Relaxed structures: Pm-3m Ni3Si(110) on Fm-3m ZrO2(110)

1 cell of Ni3Si(110) on 1 of ZrO2(110), with [001] along [1-10]; the film is strained by +3.9% and +3.9% in the plane and −2.0% along its normal. The learned potential PET-MAD placed the film on the substrate, for up to three pairs of terminations. DFT then relaxed up to 6 Å on each side of the interface, with the rest of the substrate held and the rest of the film rigid, and the same atoms of each slab alone.

The interface (15 Ni, 22 O, 5 Si and 11 Zr atoms), relaxed in r2SCAN+rVV10:
53
Lattice="3.5926 0 0 0 5.0807 0 0 0 44.8" pbc="T T F"
O 1.797 1.227 7.23
O 1.796 3.863 7.23
Zr 0.001 5.079 7.493
Zr 1.798 2.539 8.884
O 0.001 1.272 9.067
O 0.002 3.796 9.066
Zr 0 0 10.934
O 1.797 1.271 10.86
O 1.797 3.819 10.86
O 0 1.27 12.649
Zr 1.796 2.54 12.649
O 0 3.811 12.649
Zr 0 0 14.445
O 1.796 1.27 14.445
O 1.796 3.811 14.445
O 0 1.27 16.241
Zr 1.796 2.54 16.241
O 0 3.811 16.241
Zr 0 0 18.038
O 1.796 1.27 18.038
O 1.796 3.811 18.038
O 0 1.27 19.834
Zr 1.796 2.54 19.834
O 0 3.811 19.834
Zr 0.001 0.015 21.6
O 1.797 1.375 21.633
O 1.797 3.917 21.628
O 0 1.205 23.42
O 0 3.742 23.427
Zr 1.796 2.535 23.488
Zr 0.001 5.074 25.12
O 1.796 1.308 25.212
O 1.796 3.871 25.206
Ni 1.799 1.356 27.115
Ni 1.799 3.825 27.12
Si 0.002 2.588 28.199
Ni 0.003 0.051 28.262
Ni 1.799 1.33 29.425
Ni 1.799 3.857 29.426
Si 0.003 0.054 30.611
Ni 0.003 2.594 30.61
Ni 1.799 1.319 31.806
Ni 1.799 3.87 31.806
Ni 0.003 0.054 32.989
Si 0.003 2.595 32.989
Ni 1.799 1.316 34.198
Ni 1.799 3.875 34.198
Ni 0.003 2.597 35.304
Si 0.005 0.056 35.355
Ni 1.799 1.362 36.647
Ni 1.8 3.838 36.647
Ni 0.003 0.061 37.609
Si 0.004 2.6 37.568

The strained slab of Pm-3m Ni3Si(110) alone (15 Ni and 5 Si atoms), relaxed in r2SCAN+rVV10:
20
Lattice="3.5926 0 0 0 5.0807 0 0 0 24" pbc="T T F"
Ni 1.8 1.371 6.777
Ni 1.8 3.837 6.777
Si 0.004 2.603 7.764
Ni 0.004 0.063 7.875
Ni 1.8 1.325 9.065
Ni 1.8 3.879 9.065
Si 0.004 0.062 10.23
Ni 0.004 2.602 10.207
Ni 1.8 1.331 11.428
Ni 1.8 3.872 11.428
Ni 0.003 0.06 12.605
Si 0.003 2.601 12.605
Ni 1.8 1.322 13.815
Ni 1.799 3.881 13.814
Ni 0.004 2.603 14.92
Si 0.006 0.062 14.971
Ni 1.799 1.367 16.264
Ni 1.8 3.844 16.263
Ni 0.004 0.067 17.226
Si 0.004 2.606 17.184

The interface (15 Ni, 22 O, 5 Si and 11 Zr atoms), relaxed in r2SCAN+rVV10:
53
Lattice="3.5926 0 0 0 5.0807 0 0 0 44.8" pbc="T T F"
O 1.797 1.227 7.257
O 1.796 3.863 7.257
Zr 0.001 5.079 7.521
Zr 1.798 2.539 8.911
O 0.001 1.272 9.094
O 0.002 3.796 9.093
O 1.797 1.271 10.887
O 1.797 3.819 10.888
Zr 0 0 10.961
O 0 1.27 12.676
Zr 1.796 2.54 12.676
O 0 3.811 12.676
Zr 0 0 14.472
O 1.796 1.27 14.472
O 1.796 3.811 14.472
O 0 1.27 16.269
Zr 1.796 2.54 16.269
O 0 3.811 16.269
Zr 0 0 18.065
O 1.796 1.27 18.065
O 1.796 3.811 18.065
O 0 1.27 19.861
Zr 1.796 2.54 19.861
O 0 3.811 19.861
Zr 0 0.016 21.646
O 1.796 1.409 21.667
O 1.796 3.954 21.652
O 0 3.647 23.4
O 0 1.133 23.488
Zr 1.796 2.55 23.473
O 1.796 4.019 25.1
Zr 0 5.015 25.198
O 1.796 1.482 25.372
Si 1.797 1.693 27.078
Ni 1.797 4.098 27.131
Ni 0 0.418 28.006
Ni 0 2.832 28.122
Ni 1.797 1.573 29.388
Si 1.797 4.145 29.36
Ni 0 0.286 30.511
Ni 0 2.846 30.551
Si 1.797 1.585 31.741
Ni 1.797 4.127 31.736
Ni 0 0.316 32.928
Ni 0 2.857 32.928
Ni 1.796 1.588 34.132
Si 1.8 4.128 34.122
Ni 0 0.315 35.283
Ni 0.001 2.865 35.283
Ni 1.797 4.13 36.47
Si 1.801 1.588 36.594
Ni 0.005 0.369 37.581
Ni 0.002 2.807 37.579

The strained slab of Pm-3m Ni3Si(110) alone (15 Ni and 5 Si atoms), relaxed in r2SCAN+rVV10:
20
Lattice="3.5926 0 0 0 5.0807 0 0 0 24" pbc="T T F"
Si 1.797 1.566 6.818
Ni 1.797 4.106 6.756
Ni 0.001 0.326 7.728
Ni 0.001 2.805 7.729
Si 1.798 4.105 9.011
Ni 1.797 1.564 9.076
Ni 0.001 0.281 10.175
Ni 0.001 2.846 10.175
Si 1.798 1.564 11.42
Ni 1.797 4.104 11.382
Ni 0.001 0.293 12.571
Ni 0.001 2.833 12.571
Ni 1.797 1.565 13.775
Si 1.8 4.104 13.766
Ni 0 0.291 14.926
Ni 0.001 2.842 14.926
Ni 1.798 4.107 16.114
Si 1.802 1.564 16.238
Ni 0.005 0.345 17.225
Ni 0.002 2.783 17.222

The interface (15 Ni, 22 O, 5 Si and 11 Zr atoms), relaxed in r2SCAN+rVV10:
53
Lattice="3.5926 0 0 0 5.0807 0 0 0 44.8" pbc="T T F"
O 1.797 1.227 6.901
O 1.796 3.863 6.901
Zr 0.001 5.079 7.165
Zr 1.798 2.539 8.555
O 0.001 1.272 8.738
O 0.002 3.796 8.737
O 1.797 1.271 10.531
O 1.797 3.819 10.532
Zr 0 0 10.605
O 0 1.27 12.32
Zr 1.796 2.54 12.32
O 0 3.811 12.32
Zr 0 0 14.116
O 1.796 1.27 14.116
O 1.796 3.811 14.116
O 0 1.27 15.913
Zr 1.796 2.54 15.913
O 0 3.811 15.913
Zr 0 0 17.709
O 1.796 1.27 17.709
O 1.796 3.811 17.709
O 0 1.27 19.505
Zr 1.796 2.54 19.505
O 0 3.811 19.505
O 1.796 1.131 21.298
O 1.796 3.673 21.31
Zr 0 5.067 21.278
O 0 1.383 23.107
O 0 3.923 23.101
Zr 1.797 2.559 23.153
Zr 0 0.012 24.818
O 1.796 1.182 24.895
O 1.796 3.771 24.882
Ni 1.794 2.498 26.405
Ni 3.59 4.163 27.54
Si 3.59 1.674 27.617
Ni 1.794 0.459 28.551
Ni 1.794 2.993 28.726
Ni 3.59 1.647 29.909
Si 3.59 4.235 29.904
Ni 1.794 0.391 31.066
Ni 1.794 2.94 31.07
Si 3.59 1.671 32.274
Ni 3.59 4.211 32.274
Ni 1.793 2.887 33.413
Ni 1.794 0.338 33.532
Ni 3.589 1.667 34.63
Si 3.592 4.24 34.655
Ni 1.792 3.079 35.74
Ni 1.794 0.533 36.017
Si 3.592 1.677 36.941
Ni 3.589 4.191 36.977
Ni 1.795 2.495 37.958

The strained slab of Pm-3m Ni3Si(110) alone (15 Ni and 5 Si atoms), relaxed in r2SCAN+rVV10:
20
Lattice="3.5926 0 0 0 5.0807 0 0 0 25.6" pbc="T T F"
Ni 1.791 2.55 7.128
Si 3.587 1.657 8.129
Ni 3.587 4.208 8.103
Ni 1.791 0.53 9.093
Ni 1.791 3.093 9.323
Si 3.587 4.279 10.437
Ni 3.587 1.704 10.451
Ni 1.791 0.417 11.605
Ni 1.791 2.972 11.643
Si 3.587 1.714 12.826
Ni 3.587 4.254 12.826
Ni 1.79 2.93 13.965
Ni 1.791 0.382 14.084
Ni 3.587 1.71 15.182
Si 3.589 4.284 15.207
Ni 1.79 3.122 16.292
Ni 1.792 0.576 16.569
Si 3.589 1.72 17.493
Ni 3.587 4.234 17.529
Ni 1.792 2.538 18.51
